Relaxed crystal structures

Bi16AuZr15O56 (P1), relaxed in r2SCAN:
{"group": "P1", "cell": {"a": 10.97, "b": 10.953, "c": 10.836, "alpha": 90.29, "beta": 90.32, "gamma": 90.25}, "sites": [["Au", "1a", 0.4922, 0.5035, 0.5055], ["Bi", "1a", 0.0357, 0.0009, 0.974], ["Bi", "1a", 0.5389, 0.488, 0.9859], ["Bi", "1a", 0.2893, 0.2255, 0.0093], ["Bi", "1a", 0.7892, 0.7259, 0.0072], ["Bi", "1a", -0.0152, 0.2692, 0.212], ["Bi", "1a", 0.4815, 0.7646, 0.2138], ["Bi", "1a", 0.2187, 0.9813, 0.2664], ["Bi", "1a", 0.7279, 0.5073, 0.2804], ["Bi", "1a", 0.5221, 0.9655, 0.5047], ["Bi", "1a", 1.0251, 0.463, 0.4984], ["Bi", "1a", 0.7559, 0.214, 0.4812], ["Bi", "1a", 0.2626, 0.7121, 0.4888], ["Bi", "1a", 0.4835, 0.2718, 0.7164], ["Bi", "1a", 0.984, 0.772, 0.7084], ["Bi", "1a", 0.7578, 0.0306, 0.7726], ["Bi", "1a", 0.2595, 0.5243, 0.7694], ["Zr", "1a", 0, 0.0079, 0.5048], ["Zr", "1a", 0.0063, 0.4992, -0.0113], ["Zr", "1a", 0.5058, -0.0005, -0.005], ["Zr", "1a", 0.5017, 0.7539, 0.7565], ["Zr", "1a", -0.0063, 0.2554, 0.7524], ["Zr", "1a", -0.0033, 0.7487, 0.2572], ["Zr", "1a", 0.4975, 0.2562, 0.2575], ["Zr", "1a", 0.7476, 0.5039, 0.7449], ["Zr", "1a", 0.2529, -0.0005, 0.747], ["Zr", "1a", 0.2493, 0.4988, 0.2456], ["Zr", "1a", 0.7502, 0, 0.2457], ["Zr", "1a", 0.7456, 0.7468, 0.4902], ["Zr", "1a", 0.2493, 0.2436, 0.495], ["Zr", "1a", 0.2444, 0.7503, 0.0042], ["Zr", "1a", 0.7441, 0.2522, 0.0082], ["O", "1a", 0.1563, 0.1054, 0.1062], ["O", "1a", 0.6683, 0.6109, 0.1128], ["O", "1a", 0.8934, 0.3573, 0.359], ["O", "1a", 0.3764, 0.8531, 0.3498], ["O", "1a", 0.6416, 0.0965, 0.6023], ["O", "1a", 0.1488, 0.5959, 0.6142], ["O", "1a", 0.8956, 0.8827, 0.8408], ["O", "1a", 0.4063, 0.3691, 0.8672], ["O", "1a", 0.6256, 0.6271, 0.4028], ["O", "1a", 0.3624, 0.3717, 0.5977], ["O", "1a", 0.6025, 0.4265, 0.6337], ["O", "1a", 0.3709, 0.5766, 0.3876], ["O", "1a", 0.4113, 0.6186, 0.6264], ["O", "1a", 0.5708, 0.3933, 0.3777], ["O", "1a", 0.4353, 0.142, 0.1139], ["O", "1a", 0.8239, 0.1412, 0.1406], ["O", "1a", 0.1085, 0.4376, 0.1393], ["O", "1a", 0.1315, 0.8347, 0.1362], ["O", "1a", 0.1348, 0.111, 0.4251], ["O", "1a", 0.1104, 0.1192, 0.8316], ["O", "1a", 0.9428, 0.6465, 0.1045], ["O", "1a", 0.3224, 0.6393, 0.1404], ["O", "1a", 0.6089, 0.9367, 0.1405], ["O", "1a", 0.6216, 0.3395, 0.1254], ["O", "1a", 0.612, 0.6195, 0.8356], ["O", "1a", 0.9071, 0.118, 0.6321], ["O", "1a", 0.3117, 0.1402, 0.6417], ["O", "1a", 0.6038, 0.8136, 0.6054], ["O", "1a", 0.6361, 0.1189, 0.9281], ["O", "1a", 0.6346, 0.1434, 0.3301], ["O", "1a", 0.8032, 0.6423, 0.6353], ["O", "1a", 0.1089, 0.9251, 0.641], ["O", "1a", 0.0958, 0.3085, 0.6019], ["O", "1a", 0.1377, 0.6169, 0.9238], ["O", "1a", 0.1323, 0.6353, 0.34], ["O", "1a", 0.1726, 0.8864, 0.8899], ["O", "1a", 0.574, 0.8826, 0.8669], ["O", "1a", 0.8624, 0.1774, 0.8709], ["O", "1a", 0.8628, 0.5776, 0.8851], ["O", "1a", 0.8641, 0.8683, 0.1869], ["O", "1a", 0.8877, 0.8592, 0.5583], ["O", "1a", 0.6742, 0.3851, 0.8852], ["O", "1a", 0.0743, 0.3819, 0.863], ["O", "1a", 0.3598, 0.6825, 0.8621], ["O", "1a", 0.3623, 0.0764, 0.8896], ["O", "1a", 0.3649, 0.3728, 0.1807], ["O", "1a", 0.6712, 0.8935, 0.389], ["O", "1a", 0.0692, 0.8876, 0.3676], ["O", "1a", 0.377, 0.1875, 0.378], ["O", "1a", 0.3756, 0.8808, 0.6798], ["O", "1a", 0.386, 0.8653, 0.0684], ["O", "1a", 0.1748, 0.3877, 0.388], ["O", "1a", 0.8634, 0.6651, 0.3622], ["O", "1a", 0.8655, 0.0763, 0.3884], ["O", "1a", 0.8686, 0.381, 0.684], ["O", "1a", 0.887, 0.3675, 0.069]]}

Bi16HgZr15O56 (P1), relaxed in r2SCAN:
{"group": "P1", "cell": {"a": 10.976, "b": 11.007, "c": 10.818, "alpha": 90.28, "beta": 90.39, "gamma": 90.11}, "sites": [["Hg", "1a", 0.4935, 0.5049, 0.5064], ["Bi", "1a", 0.0361, -0.0049, 0.9752], ["Bi", "1a", 0.5359, 0.4837, 0.9904], ["Bi", "1a", 0.2874, 0.2273, 0.0115], ["Bi", "1a", 0.7792, 0.7186, -0.0137], ["Bi", "1a", -0.0213, 0.2659, 0.2099], ["Bi", "1a", 0.4836, 0.7628, 0.2164], ["Bi", "1a", 0.2192, 0.9752, 0.2594], ["Bi", "1a", 0.7347, 0.5195, 0.2747], ["Bi", "1a", 0.5202, 0.965, 0.511], ["Bi", "1a", 1.0214, 0.4615, 0.4969], ["Bi", "1a", 0.7585, 0.2174, 0.4823], ["Bi", "1a", 0.2565, 0.7147, 0.4824], ["Bi", "1a", 0.4706, 0.2599, 0.7215], ["Bi", "1a", 0.9852, 0.7711, 0.702], ["Bi", "1a", 0.7593, 0.0318, 0.7694], ["Bi", "1a", 0.2633, 0.5148, 0.7591], ["Zr", "1a", 0.0031, 0.0078, 0.5015], ["Zr", "1a", 0.0086, 0.5025, -0.0122], ["Zr", "1a", 0.5049, 0.0019, -0.0006], ["Zr", "1a", 0.5039, 0.7558, 0.7612], ["Zr", "1a", -0.0066, 0.2542, 0.7538], ["Zr", "1a", -0.0065, 0.7502, 0.2508], ["Zr", "1a", 0.4998, 0.2614, 0.2572], ["Zr", "1a", 0.7466, 0.5025, 0.7405], ["Zr", "1a", 0.2524, -0.0024, 0.749], ["Zr", "1a", 0.2481, 0.4988, 0.2442], ["Zr", "1a", 0.75, 0.0047, 0.248], ["Zr", "1a", 0.7447, 0.75, 0.4841], ["Zr", "1a", 0.2456, 0.246, 0.499], ["Zr", "1a", 0.25, 0.748, 0.002], ["Zr", "1a", 0.7427, 0.2545, 0.0036], ["O", "1a", 0.1479, 0.0974, 0.1094], ["O", "1a", 0.664, 0.6073, 0.104], ["O", "1a", 0.8885, 0.3531, 0.359], ["O", "1a", 0.3776, 0.8434, 0.3574], ["O", "1a", 0.6414, 0.0951, 0.6063], ["O", "1a", 0.1513, 0.583, 0.6102], ["O", "1a", 0.8939, 0.8737, 0.8345], ["O", "1a", 0.4022, 0.3511, 0.8804], ["O", "1a", 0.6296, 0.6472, 0.3779], ["O", "1a", 0.3403, 0.3692, 0.624], ["O", "1a", 0.5967, 0.4225, 0.6364], ["O", "1a", 0.3707, 0.5791, 0.3885], ["O", "1a", 0.4121, 0.615, 0.6339], ["O", "1a", 0.5793, 0.4049, 0.373], ["O", "1a", 0.4316, 0.1435, 0.1205], ["O", "1a", 0.8226, 0.1452, 0.1391], ["O", "1a", 0.1095, 0.4405, 0.1378], ["O", "1a", 0.1303, 0.8338, 0.1333], ["O", "1a", 0.1409, 0.109, 0.4259], ["O", "1a", 0.1093, 0.1183, 0.8332], ["O", "1a", 0.9329, 0.6461, 0.1026], ["O", "1a", 0.3265, 0.64, 0.1421], ["O", "1a", 0.6104, 0.9425, 0.1426], ["O", "1a", 0.6181, 0.3433, 0.1201], ["O", "1a", 0.6244, 0.6285, 0.8382], ["O", "1a", 0.9072, 0.1127, 0.6346], ["O", "1a", 0.3141, 0.133, 0.6391], ["O", "1a", 0.6034, 0.8119, 0.6049], ["O", "1a", 0.6322, 0.1224, 0.9285], ["O", "1a", 0.6387, 0.1532, 0.3289], ["O", "1a", 0.7961, 0.6371, 0.6248], ["O", "1a", 0.1096, 0.9244, 0.6413], ["O", "1a", 0.0858, 0.3032, 0.5968], ["O", "1a", 0.1358, 0.6216, 0.9293], ["O", "1a", 0.1362, 0.6385, 0.3362], ["O", "1a", 0.1758, 0.8862, 0.8905], ["O", "1a", 0.5731, 0.883, 0.8732], ["O", "1a", 0.8595, 0.1799, 0.8688], ["O", "1a", 0.8661, 0.5769, 0.8765], ["O", "1a", 0.8687, 0.8766, 0.1977], ["O", "1a", 0.8897, 0.8588, 0.5524], ["O", "1a", 0.6724, 0.3885, 0.8831], ["O", "1a", 0.0752, 0.3844, 0.8586], ["O", "1a", 0.3671, 0.6849, 0.8672], ["O", "1a", 0.3624, 0.0811, 0.8899], ["O", "1a", 0.3678, 0.3777, 0.1772], ["O", "1a", 0.6726, 0.9048, 0.3941], ["O", "1a", 0.0745, 0.8852, 0.3681], ["O", "1a", 0.387, 0.2131, 0.3912], ["O", "1a", 0.3789, 0.8825, 0.6836], ["O", "1a", 0.3824, 0.8726, 0.0758], ["O", "1a", 0.1748, 0.39, 0.3885], ["O", "1a", 0.8714, 0.6626, 0.3641], ["O", "1a", 0.8706, 0.0834, 0.3876], ["O", "1a", 0.8662, 0.3784, 0.6828], ["O", "1a", 0.8871, 0.3684, 0.0656]]}

Bi16CuZr15O56 (P1), relaxed in r2SCAN:
{"group": "P1", "cell": {"a": 10.974, "b": 10.843, "c": 10.877, "alpha": 89.7, "beta": 89.88, "gamma": 90.39}, "sites": [["Cu", "1a", 0.7581, 0.249, 0.0044], ["Bi", "1a", 0.023, 0.0095, 0.97], ["Bi", "1a", 0.5326, 0.4639, 1.0123], ["Bi", "1a", 0.2236, 0.2824, 0.9892], ["Bi", "1a", 0.7349, 0.7842, 1.0148], ["Bi", "1a", 0.9596, 0.2371, 0.2196], ["Bi", "1a", 0.4634, 0.7416, 0.2236], ["Bi", "1a", 0.2639, 1.0438, 0.2689], ["Bi", "1a", 0.7486, 0.5242, 0.2804], ["Bi", "1a", 0.52, 0.969, 0.5182], ["Bi", "1a", 0.0283, 0.5009, 0.4708], ["Bi", "1a", 0.7284, 0.2828, 0.5128], ["Bi", "1a", 0.2205, 0.7814, 0.4875], ["Bi", "1a", 0.4623, 0.2449, 0.7264], ["Bi", "1a", 0.9641, 0.7333, 0.7268], ["Bi", "1a", 0.7484, 0.0367, 0.7903], ["Bi", "1a", 0.2638, 0.5443, 0.7691], ["Zr", "1a", 1.0005, 0.0026, 0.4951], ["Zr", "1a", -0.0013, 0.4994, 0.9956], ["Zr", "1a", 0.4982, 0.0079, 1.0008], ["Zr", "1a", 0.5122, 0.7475, 0.756], ["Zr", "1a", -0.0013, 0.2519, 0.739], ["Zr", "1a", 0.9984, 0.7492, 0.2381], ["Zr", "1a", 0.5128, 0.2491, 0.2523], ["Zr", "1a", 0.7483, 0.4922, 0.7598], ["Zr", "1a", 0.2586, 0.9964, 0.7466], ["Zr", "1a", 0.2598, 0.4966, 0.2448], ["Zr", "1a", 0.746, 0.999, 0.2531], ["Zr", "1a", 0.7561, 0.7507, 0.4984], ["Zr", "1a", 0.2425, 0.2578, 0.4994], ["Zr", "1a", 0.2402, 0.7597, -0.0008], ["Zr", "1a", 0.496, 0.5069, 0.5005], ["O", "1a", 0.0932, 0.1469, 0.1083], ["O", "1a", 0.5898, 0.6275, 0.1248], ["O", "1a", 0.85, 0.3933, 0.3887], ["O", "1a", 0.3507, 0.9053, 0.3779], ["O", "1a", 0.5873, 0.1314, 0.6263], ["O", "1a", 0.0932, 0.6438, 0.6092], ["O", "1a", 0.8498, 0.8963, 0.8874], ["O", "1a", 0.3504, 0.4063, 0.878], ["O", "1a", 0.6399, 0.615, 0.426], ["O", "1a", 0.3853, 0.3661, 0.5684], ["O", "1a", 0.6299, 0.4201, 0.6225], ["O", "1a", 0.3899, 0.5756, 0.3622], ["O", "1a", 0.4354, 0.6176, 0.6354], ["O", "1a", 0.5878, 0.3722, 0.3826], ["O", "1a", 0.4355, 0.1166, 0.1357], ["O", "1a", 0.8188, 0.1351, 0.1231], ["O", "1a", 0.1415, 0.42, 0.1114], ["O", "1a", 0.1104, 0.8276, 0.1119], ["O", "1a", 0.1409, 0.1147, 0.422], ["O", "1a", 0.1231, 0.1202, 0.8258], ["O", "1a", 0.9362, 0.6068, 0.1306], ["O", "1a", 0.3141, 0.6453, 0.1369], ["O", "1a", 0.6304, 0.9191, 0.1197], ["O", "1a", 0.6317, 0.3255, 0.1219], ["O", "1a", 0.6216, 0.6141, 0.8286], ["O", "1a", 0.9376, 0.1113, 0.6289], ["O", "1a", 0.3147, 0.1452, 0.6381], ["O", "1a", 0.6227, 0.8224, 0.6171], ["O", "1a", 0.6462, 0.1277, 0.9378], ["O", "1a", 0.6295, 0.1253, 0.3241], ["O", "1a", 0.8181, 0.6322, 0.6394], ["O", "1a", 0.1461, 0.9245, 0.6081], ["O", "1a", 0.1099, 0.3305, 0.6098], ["O", "1a", 0.1382, 0.6147, 0.9226], ["O", "1a", 0.1227, 0.6186, 0.3255], ["O", "1a", 0.176, 0.8896, 0.8782], ["O", "1a", 0.5903, 0.8768, 0.8794], ["O", "1a", 0.8787, 0.1637, 0.8786], ["O", "1a", 0.8935, 0.5652, 0.8589], ["O", "1a", 0.8565, 0.8561, 0.1741], ["O", "1a", 0.8965, 0.8567, 0.57], ["O", "1a", 0.6945, 0.3721, 0.8998], ["O", "1a", 0.0806, 0.3619, 0.8778], ["O", "1a", 0.3609, 0.6929, 0.8594], ["O", "1a", 0.3929, 0.0764, 0.8622], ["O", "1a", 0.3948, 0.3875, 0.1662], ["O", "1a", 0.6847, 0.8856, 0.3892], ["O", "1a", 0.0786, 0.8613, 0.3769], ["O", "1a", 0.3631, 0.1908, 0.3606], ["O", "1a", 0.3942, 0.8882, 0.6687], ["O", "1a", 0.3863, 0.8668, 0.0664], ["O", "1a", 0.1786, 0.3898, 0.3793], ["O", "1a", 0.8726, 0.6635, 0.3709], ["O", "1a", 0.8971, 0.0655, 0.3489], ["O", "1a", 0.8564, 0.3556, 0.6784], ["O", "1a", 0.8808, 0.3551, 0.0672]]}

Bi16HgZr15O56 (P1), no spin, relaxed in r2SCAN:
{"group": "P1", "cell": {"a": 10.979, "b": 10.982, "c": 10.854, "alpha": 89.21, "beta": 90.51, "gamma": 90.51}, "sites": [["Hg", "1a", 0.7568, 0.2577, 0.0042], ["Bi", "1a", 0.0339, -0.0038, 0.9808], ["Bi", "1a", 0.5367, 0.4807, 0.9987], ["Bi", "1a", 0.2858, 0.2311, 1.0091], ["Bi", "1a", 0.7692, 0.7204, -0.0231], ["Bi", "1a", 0.9873, 0.2738, 0.2244], ["Bi", "1a", 0.4939, 0.7705, 0.2041], ["Bi", "1a", 0.221, 0.9894, 0.265], ["Bi", "1a", 0.7345, 0.4859, 0.2593], ["Bi", "1a", 0.5348, 0.9636, 0.4802], ["Bi", "1a", 0.0229, 0.4651, 0.5034], ["Bi", "1a", 0.7788, 0.2151, 0.504], ["Bi", "1a", 0.2513, 0.7168, 0.4715], ["Bi", "1a", 0.4768, 0.2674, 0.7159], ["Bi", "1a", 0.9766, 0.7654, 0.7003], ["Bi", "1a", 0.7289, 0.0142, 0.7901], ["Bi", "1a", 0.2709, 0.5389, 0.759], ["Zr", "1a", 0.002, 0.0017, 0.496], ["Zr", "1a", 0.0019, 0.5074, 1.0021], ["Zr", "1a", 0.4992, 0.0096, 0.9939], ["Zr", "1a", 0.502, 0.756, 0.7467], ["Zr", "1a", 0.9907, 0.2455, 0.756], ["Zr", "1a", 0.9929, 0.754, 0.2477], ["Zr", "1a", 0.4967, 0.2506, 0.2687], ["Zr", "1a", 0.7494, 0.4963, 0.7466], ["Zr", "1a", 0.2471, 0.9979, 0.7504], ["Zr", "1a", 0.2512, 0.498, 0.2466], ["Zr", "1a", 0.7532, 1.0092, 0.2423], ["Zr", "1a", 0.7472, 0.7329, 0.4797], ["Zr", "1a", 0.2443, 0.2457, 0.4988], ["Zr", "1a", 0.2442, 0.7451, 0.0031], ["Zr", "1a", 0.4978, 0.5014, 0.503], ["O", "1a", 0.1432, 0.1021, 0.1081], ["O", "1a", 0.6693, 0.6022, 0.106], ["O", "1a", 0.8972, 0.3412, 0.3882], ["O", "1a", 0.3985, 0.8616, 0.3428], ["O", "1a", 0.6661, 0.0668, 0.6214], ["O", "1a", 0.1451, 0.6189, 0.6165], ["O", "1a", 0.8547, 0.8745, 0.8149], ["O", "1a", 0.3977, 0.3534, 0.8663], ["O", "1a", 0.6203, 0.6137, 0.4186], ["O", "1a", 0.3694, 0.3718, 0.5824], ["O", "1a", 0.5967, 0.438, 0.6543], ["O", "1a", 0.3569, 0.5717, 0.3948], ["O", "1a", 0.4121, 0.6264, 0.6331], ["O", "1a", 0.5638, 0.3711, 0.3927], ["O", "1a", 0.4375, 0.1451, 0.1097], ["O", "1a", 0.8403, 0.1511, 0.1462], ["O", "1a", 0.1186, 0.4376, 0.1338], ["O", "1a", 0.1421, 0.8398, 0.1354], ["O", "1a", 0.1291, 0.1169, 0.4179], ["O", "1a", 0.1102, 0.1196, 0.8388], ["O", "1a", 0.9482, 0.6676, 0.0905], ["O", "1a", 0.3256, 0.6411, 0.1439], ["O", "1a", 0.6144, 0.9433, 0.1289], ["O", "1a", 0.6091, 0.3613, 0.1453], ["O", "1a", 0.6279, 0.6377, 0.8404], ["O", "1a", 0.9258, 0.1312, 0.6111], ["O", "1a", 0.3017, 0.1445, 0.6478], ["O", "1a", 0.6053, 0.8065, 0.5971], ["O", "1a", 0.613, 0.1233, 0.891], ["O", "1a", 0.6182, 0.1196, 0.3336], ["O", "1a", 0.8167, 0.6317, 0.6292], ["O", "1a", 0.1051, 0.9284, 0.6408], ["O", "1a", 0.1037, 0.326, 0.623], ["O", "1a", 0.1435, 0.6053, 0.9239], ["O", "1a", 0.1257, 0.6348, 0.3378], ["O", "1a", 0.166, 0.88, 0.8889], ["O", "1a", 0.5947, 0.89, 0.8605], ["O", "1a", 0.8616, 0.1308, 0.8562], ["O", "1a", 0.8649, 0.5813, 0.8801], ["O", "1a", 0.8792, 0.8895, 0.1963], ["O", "1a", 0.8945, 0.8475, 0.5424], ["O", "1a", 0.6712, 0.3943, 0.8937], ["O", "1a", 0.007, 0.3595, 0.8963], ["O", "1a", 0.3636, 0.6818, 0.864], ["O", "1a", 0.3502, 0.0771, 0.896], ["O", "1a", 0.3597, 0.367, 0.1859], ["O", "1a", 0.6744, 0.879, 0.3739], ["O", "1a", 0.0858, 0.8839, 0.3682], ["O", "1a", 0.367, 0.1829, 0.3812], ["O", "1a", 0.3816, 0.8905, 0.6977], ["O", "1a", 0.3967, 0.8585, 0.0511], ["O", "1a", 0.1641, 0.3874, 0.3898], ["O", "1a", 0.86, 0.6638, 0.3477], ["O", "1a", 0.8601, 0.0745, 0.39], ["O", "1a", 0.8541, 0.3634, 0.6765], ["O", "1a", 0.8794, 0.4138, 0.1337]]}

AgBi16Zr15O56 (P1), relaxed in r2SCAN:
{"group": "P1", "cell": {"a": 10.91, "b": 10.909, "c": 11, "alpha": 89.23, "beta": 90.52, "gamma": 90.59}, "sites": [["Ag", "1a", 0.755, 0.2509, 0.0045], ["Bi", "1a", 0.0197, -0.0014, 0.9715], ["Bi", "1a", 0.533, 0.4723, 1.0125], ["Bi", "1a", 0.2449, 0.2305, 0.9684], ["Bi", "1a", 0.7732, 0.7148, -0.0049], ["Bi", "1a", 0.977, 0.257, 0.2132], ["Bi", "1a", 0.4784, 0.7695, 0.2092], ["Bi", "1a", 0.2156, 0.9883, 0.263], ["Bi", "1a", 0.7198, 0.4845, 0.2779], ["Bi", "1a", 0.5242, 0.9564, 0.5128], ["Bi", "1a", 0.0308, 0.4679, 0.5011], ["Bi", "1a", 0.7612, 0.2112, 0.4746], ["Bi", "1a", 0.2448, 0.7228, 0.4689], ["Bi", "1a", 0.4764, 0.2703, 0.7144], ["Bi", "1a", 0.9721, 0.7605, 0.7096], ["Bi", "1a", 0.7357, 0.0134, 0.7865], ["Bi", "1a", 0.2697, 0.5384, 0.7651], ["Zr", "1a", 0.0032, 0.0054, 0.5028], ["Zr", "1a", 0.0068, 0.4952, 0.9959], ["Zr", "1a", 0.5005, 0.0161, 1.0026], ["Zr", "1a", 0.5057, 0.7533, 0.7609], ["Zr", "1a", 0.9954, 0.2495, 0.7477], ["Zr", "1a", 0.9904, 0.7504, 0.2481], ["Zr", "1a", 0.4932, 0.2506, 0.2603], ["Zr", "1a", 0.7453, 0.5003, 0.7561], ["Zr", "1a", 0.2553, 0.9944, 0.7462], ["Zr", "1a", 0.2487, 0.5009, 0.2479], ["Zr", "1a", 0.746, -0.0019, 0.245], ["Zr", "1a", 0.752, 0.7415, 0.4887], ["Zr", "1a", 0.2491, 0.2426, 0.4941], ["Zr", "1a", 0.2401, 0.7535, 0.004], ["Zr", "1a", 0.4976, 0.5069, 0.5073], ["O", "1a", 0.1222, 0.1204, 0.0909], ["O", "1a", 0.6399, 0.611, 0.106], ["O", "1a", 0.8591, 0.3434, 0.3502], ["O", "1a", 0.3594, 0.8608, 0.3354], ["O", "1a", 0.6398, 0.0794, 0.6167], ["O", "1a", 0.1331, 0.6039, 0.5991], ["O", "1a", 0.8613, 0.8619, 0.8345], ["O", "1a", 0.3745, 0.3733, 0.838], ["O", "1a", 0.6287, 0.6152, 0.4274], ["O", "1a", 0.382, 0.3655, 0.5692], ["O", "1a", 0.6038, 0.4349, 0.6521], ["O", "1a", 0.3616, 0.5813, 0.394], ["O", "1a", 0.4177, 0.6205, 0.6423], ["O", "1a", 0.5796, 0.381, 0.3875], ["O", "1a", 0.4469, 0.1479, 0.1137], ["O", "1a", 0.8333, 0.1317, 0.1243], ["O", "1a", 0.1049, 0.4331, 0.1454], ["O", "1a", 0.1312, 0.8389, 0.1325], ["O", "1a", 0.1332, 0.1144, 0.4199], ["O", "1a", 0.129, 0.126, 0.8378], ["O", "1a", 0.9346, 0.6398, 0.109], ["O", "1a", 0.3216, 0.6429, 0.1408], ["O", "1a", 0.6078, 0.9334, 0.1389], ["O", "1a", 0.6181, 0.3617, 0.1504], ["O", "1a", 0.6293, 0.6344, 0.8437], ["O", "1a", 0.929, 0.1384, 0.6062], ["O", "1a", 0.3108, 0.1427, 0.6428], ["O", "1a", 0.6107, 0.8082, 0.6112], ["O", "1a", 0.6452, 0.1232, 0.9251], ["O", "1a", 0.6367, 0.1379, 0.3292], ["O", "1a", 0.8179, 0.636, 0.6402], ["O", "1a", 0.1132, 0.9321, 0.6394], ["O", "1a", 0.1114, 0.3249, 0.616], ["O", "1a", 0.1392, 0.6118, 0.9323], ["O", "1a", 0.1275, 0.6356, 0.3353], ["O", "1a", 0.1703, 0.8853, 0.8851], ["O", "1a", 0.5836, 0.8972, 0.8643], ["O", "1a", 0.8883, 0.1251, 0.8544], ["O", "1a", 0.8678, 0.5766, 0.8888], ["O", "1a", 0.8704, 0.8784, 0.1878], ["O", "1a", 0.8877, 0.8611, 0.5643], ["O", "1a", 0.6709, 0.3835, 0.9014], ["O", "1a", 0.0742, 0.3589, 0.8882], ["O", "1a", 0.3628, 0.6876, 0.8681], ["O", "1a", 0.364, 0.0818, 0.8864], ["O", "1a", 0.3734, 0.385, 0.1964], ["O", "1a", 0.6727, 0.8851, 0.3877], ["O", "1a", 0.0819, 0.8825, 0.3694], ["O", "1a", 0.3721, 0.1781, 0.3773], ["O", "1a", 0.3897, 0.8899, 0.681], ["O", "1a", 0.3889, 0.8677, 0.0603], ["O", "1a", 0.1727, 0.3893, 0.3913], ["O", "1a", 0.872, 0.676, 0.37], ["O", "1a", 0.8679, 0.0745, 0.3796], ["O", "1a", 0.8693, 0.3755, 0.7093], ["O", "1a", 0.8758, 0.3685, 0.0808]]}

Bi2Zr2O7 (Fd-3m), relaxed in HSEsol:
{"group": "Fd-3m", "origin": 2, "cell": {"a": 10.618}, "sites": [["Bi", "16c", 0, 0, 0], ["Zr", "16d", 0.5, 0.5, 0.5], ["O", "8a", 0.125, 0.125, 0.125], ["O", "48f", 0.416, 0.125, 0.125]]}
